Relaxed structures: Fm-3m PbSe(100) on R-3m LaCuO2(01-12)

6 cells of PbSe(100) on 5 of LaCuO2(01-12), with [01-3] along [4-3-11]; the film is strained by +3.9% and −1.4% in the plane and −0.1% along its normal. The learned potential PET-MAD placed the film on the substrate, for up to three pairs of terminations. DFT then relaxed up to 6 Å on each side of the interface, with the rest of the substrate held and the rest of the film rigid, and the same atoms of each slab alone.

The interface (30 Cu, 30 La, 60 O, 48 Pb and 48 Se atoms), relaxed in r2SCAN+rVV10:
216
Lattice="-7.6638 6.0539 0 -3.8319 -12.1079 0 0 0 53.76" pbc="T T F"
O -7.66 -7.459 6.745
O -3.828 -7.459 6.745
O -7.66 -1.405 6.745
O -3.828 -1.405 6.745
O -7.66 4.649 6.745
La -9.576 -6.258 7.229
La -5.744 -6.258 7.229
La -9.576 -0.204 7.229
La -5.744 -0.205 7.229
La -1.912 -0.205 7.229
Cu -3.825 -9.144 7.32
Cu -7.657 -3.09 7.32
Cu -3.825 -3.09 7.32
Cu -7.657 2.964 7.32
Cu -3.825 2.964 7.32
O -3.827 -10.866 7.824
O -7.659 -4.812 7.824
O -3.827 -4.812 7.824
O -7.659 1.242 7.824
O -3.827 1.242 7.824
O -9.575 -6.251 9.579
O -5.743 -6.251 9.579
O -9.575 -0.197 9.579
O -5.743 -0.197 9.579
O -1.911 -0.198 9.579
La -3.831 -10.926 10.223
Cu -5.744 -7.923 10.248
La -7.663 -4.872 10.223
La -3.831 -4.872 10.223
Cu -9.576 -1.869 10.248
Cu -5.744 -1.869 10.248
Cu -1.912 -1.869 10.248
La -7.663 1.182 10.223
La -3.831 1.182 10.223
Cu -5.744 4.185 10.248
O -5.747 -9.6 10.893
O -9.579 -3.546 10.893
O -5.747 -3.546 10.893
O -1.915 -3.546 10.893
O -5.747 2.508 10.893
O -3.832 -11.044 12.657
O -7.664 -4.99 12.657
O -3.832 -4.99 12.657
O -7.664 1.064 12.657
O -3.832 1.064 12.657
La -5.748 -9.692 13.314
Cu -7.664 -6.665 13.314
Cu -3.832 -6.665 13.314
La -9.58 -3.638 13.314
La -5.748 -3.638 13.314
La -1.916 -3.638 13.314
Cu -7.664 -0.611 13.314
Cu -3.832 -0.611 13.314
La -5.748 2.416 13.314
Cu -7.664 5.443 13.314
O -7.664 -8.34 13.972
O -3.832 -8.34 13.972
O -7.664 -2.286 13.972
O -3.832 -2.286 13.972
O -7.664 3.768 13.972
O -5.748 -9.832 15.746
O -9.58 -3.778 15.746
O -5.748 -3.777 15.746
O -1.916 -3.777 15.746
O -5.748 2.276 15.746
La -7.664 -8.479 16.403
La -3.832 -8.479 16.403
Cu -9.58 -5.452 16.403
Cu -5.748 -5.452 16.403
Cu -1.916 -5.452 16.403
La -7.664 -2.425 16.403
La -3.832 -2.425 16.403
Cu -5.748 0.602 16.403
Cu -1.916 0.602 16.403
La -7.664 3.628 16.403
O -9.58 -7.127 17.061
O -5.748 -7.127 17.061
O -9.58 -1.073 17.061
O -5.748 -1.073 17.061
O -1.916 -1.073 17.061
O -3.812 -8.563 18.843
O -3.828 -2.523 18.831
O -7.68 3.515 18.828
O -7.654 -8.624 18.851
O -7.683 -2.555 18.855
Cu -3.807 -10.239 19.466
La -9.585 -7.273 19.511
La -5.743 -7.226 19.488
Cu -7.685 -4.223 19.531
Cu -3.817 -4.186 19.483
La -9.57 -1.17 19.521
La -5.76 -1.209 19.511
La -1.915 -1.133 19.451
Cu -3.843 1.827 19.544
Cu -7.669 1.869 19.522
O -3.819 -11.921 20.094
O -3.817 -5.851 20.14
O -7.673 -5.913 20.167
O -3.859 0.149 20.209
O -7.65 0.215 20.206
O -1.824 -1.331 21.836
O -9.664 -7.445 21.946
O -5.702 -7.267 21.905
O -5.819 -1.338 21.897
O -9.548 -1.173 22.001
Cu -9.539 -2.937 22.289
Cu -5.753 -8.994 22.362
La -3.862 -11.901 22.472
La -3.836 -5.853 22.535
O -9.554 -4.693 22.505
Cu -1.866 -2.988 22.468
Cu -5.688 2.986 22.546
La -7.739 -6.07 22.552
Cu -5.877 -3.014 22.553
La -3.767 -0.12 22.572
La -7.615 0.208 22.567
O -2.016 1.394 22.728
O -1.915 -4.641 23.081
O -5.535 1.311 23.188
O -5.886 -4.681 23.259
Pb -4.813 -9.097 25.485
Se -7.495 -7.881 25.468
Pb -2.687 -3.039 25.502
Se -5.523 -1.753 25.496
Se -1.806 -0.26 25.517
Pb -6.354 -4.578 25.601
Pb -4.794 1.416 25.551
Se -3.781 -6.358 25.663
Se -9.353 -4.027 25.658
Pb -8.683 -1.258 25.729
Se -7.528 2.111 25.718
Pb -6.631 4.907 25.78
Se -4.71 -9.207 28.478
Se -2.781 -3.136 28.539
Pb -5.552 -1.827 28.53
Pb -7.468 -7.909 28.572
Pb -9.458 -4.055 28.577
Se -8.501 -1.043 28.555
Pb -1.854 0.046 28.556
Pb -7.576 1.992 28.646
Se -6.583 5.017 28.591
Pb -3.759 -5.993 28.662
Se -6.577 -5.066 28.724
Se -4.672 1.019 28.66
Pb -4.67 -9.078 31.713
Se -7.544 -8.069 31.713
Se -3.712 -6.051 31.713
Pb -6.586 -5.042 31.713
Se -9.46 -4.032 31.713
Pb -2.754 -3.023 31.713
Se -5.628 -2.014 31.713
Pb -8.502 -1.005 31.713
Se -1.796 0.003 31.713
Pb -4.67 1.012 31.713
Se -7.544 2.021 31.713
Pb -6.586 5.048 31.713
Se -4.67 -9.078 34.782
Pb -7.544 -8.069 34.782
Pb -3.712 -6.051 34.782
Se -6.586 -5.042 34.782
Pb -9.46 -4.032 34.782
Se -2.754 -3.023 34.782
Pb -5.628 -2.014 34.782
Se -8.502 -1.005 34.782
Pb -1.796 0.003 34.782
Se -4.67 1.012 34.782
Pb -7.544 2.021 34.782
Se -6.586 5.048 34.782
Pb -4.67 -9.078 37.851
Se -7.544 -8.069 37.851
Se -3.712 -6.051 37.851
Pb -6.586 -5.042 37.851
Se -9.46 -4.032 37.851
Pb -2.754 -3.023 37.851
Se -5.628 -2.014 37.851
Pb -8.502 -1.005 37.851
Se -1.796 0.003 37.851
Pb -4.67 1.012 37.851
Se -7.544 2.021 37.851
Pb -6.586 5.048 37.851
Se -4.67 -9.078 40.92
Pb -7.544 -8.069 40.92
Pb -3.712 -6.051 40.92
Se -6.586 -5.042 40.92
Pb -9.46 -4.032 40.92
Se -2.754 -3.023 40.92
Pb -5.628 -2.014 40.92
Se -8.502 -1.005 40.92
Pb -1.796 0.003 40.92
Se -4.67 1.012 40.92
Pb -7.544 2.021 40.92
Se -6.586 5.048 40.92
Pb -4.668 -9.088 44.14
Se -7.542 -8.086 44.109
Se -3.71 -6.068 44.109
Pb -6.584 -5.052 44.14
Se -9.458 -4.05 44.109
Pb -2.752 -3.034 44.14
Se -5.626 -2.032 44.109
Pb -8.5 -1.016 44.14
Se -1.795 -0.014 44.109
Pb -4.668 1.002 44.14
Se -7.542 2.004 44.109
Pb -6.584 5.038 44.14
Se -4.662 -9.091 47.026
Pb -7.544 -8.075 46.969
Pb -3.712 -6.057 46.969
Se -6.578 -5.055 47.026
Pb -9.46 -4.039 46.969
Se -2.747 -3.037 47.026
Pb -5.628 -2.021 46.969
Se -8.494 -1.019 47.026
Pb -1.796 -0.003 46.969
Se -4.662 0.999 47.026
Pb -7.544 2.015 46.969
Se -6.578 5.035 47.026

The strained slab of Fm-3m PbSe(100) alone (48 Pb and 48 Se atoms), relaxed in r2SCAN+rVV10:
96
Lattice="-7.6638 6.0539 0 -3.8319 -12.1079 0 0 0 34.56" pbc="T T F"
Pb -4.676 -9.187 6.628
Se -7.534 -7.922 6.575
Se -3.702 -5.906 6.576
Pb -6.593 -5.152 6.628
Se -9.45 -3.886 6.575
Pb -2.76 -3.135 6.629
Se -5.618 -1.868 6.576
Pb -8.508 -1.115 6.629
Se -1.786 0.149 6.577
Pb -4.677 0.902 6.629
Se -7.533 2.167 6.576
Pb -6.593 4.938 6.629
Se -4.665 -8.989 9.515
Pb -7.548 -8.058 9.494
Pb -3.715 -6.04 9.494
Se -6.581 -4.954 9.514
Pb -9.463 -4.021 9.494
Se -2.748 -2.935 9.515
Pb -5.632 -2.004 9.495
Se -8.496 -0.919 9.515
Pb -1.8 0.014 9.495
Se -4.665 1.1 9.515
Pb -7.547 2.032 9.495
Se -6.581 5.136 9.515
Pb -4.675 -9.044 12.67
Se -7.549 -8.035 12.67
Se -3.717 -6.017 12.67
Pb -6.591 -5.008 12.67
Se -9.465 -3.999 12.67
Pb -2.759 -2.99 12.67
Se -5.633 -1.981 12.67
Pb -8.507 -0.972 12.67
Se -1.801 0.037 12.67
Pb -4.675 1.046 12.67
Se -7.549 2.055 12.67
Pb -6.591 5.082 12.67
Se -4.675 -9.044 15.739
Pb -7.549 -8.035 15.739
Pb -3.717 -6.017 15.739
Se -6.591 -5.008 15.739
Pb -9.465 -3.999 15.739
Se -2.759 -2.99 15.739
Pb -5.633 -1.981 15.739
Se -8.507 -0.972 15.739
Pb -1.801 0.037 15.739
Se -4.675 1.046 15.739
Pb -7.549 2.055 15.739
Se -6.591 5.082 15.739
Pb -4.675 -9.044 18.809
Se -7.549 -8.035 18.809
Se -3.717 -6.017 18.809
Pb -6.591 -5.008 18.809
Se -9.465 -3.999 18.809
Pb -2.759 -2.99 18.809
Se -5.633 -1.981 18.809
Pb -8.507 -0.972 18.809
Se -1.801 0.037 18.809
Pb -4.675 1.046 18.809
Se -7.549 2.055 18.809
Pb -6.591 5.082 18.809
Se -4.675 -9.044 21.878
Pb -7.549 -8.035 21.878
Pb -3.717 -6.017 21.878
Se -6.591 -5.008 21.878
Pb -9.465 -3.999 21.878
Se -2.759 -2.99 21.878
Pb -5.633 -1.981 21.878
Se -8.507 -0.972 21.878
Pb -1.801 0.037 21.878
Se -4.675 1.046 21.878
Pb -7.549 2.055 21.878
Se -6.591 5.082 21.878
Pb -4.674 -9.055 25.097
Se -7.548 -8.053 25.066
Se -3.716 -6.035 25.066
Pb -6.59 -5.019 25.097
Se -9.464 -4.017 25.066
Pb -2.758 -3.001 25.097
Se -5.632 -1.999 25.066
Pb -8.506 -0.983 25.097
Se -1.8 0.019 25.066
Pb -4.674 1.035 25.097
Se -7.548 2.037 25.066
Pb -6.59 5.071 25.097
Pb -7.549 -8.041 27.927
Pb -3.717 -6.023 27.927
Pb -9.465 -4.006 27.927
Pb -5.633 -1.988 27.927
Pb -1.801 0.03 27.927
Pb -7.549 2.048 27.927
Se -4.668 -9.057 27.984
Se -6.584 -5.021 27.984
Se -2.752 -3.003 27.984
Se -8.5 -0.985 27.984
Se -4.668 1.033 27.984
Se -6.584 5.069 27.984
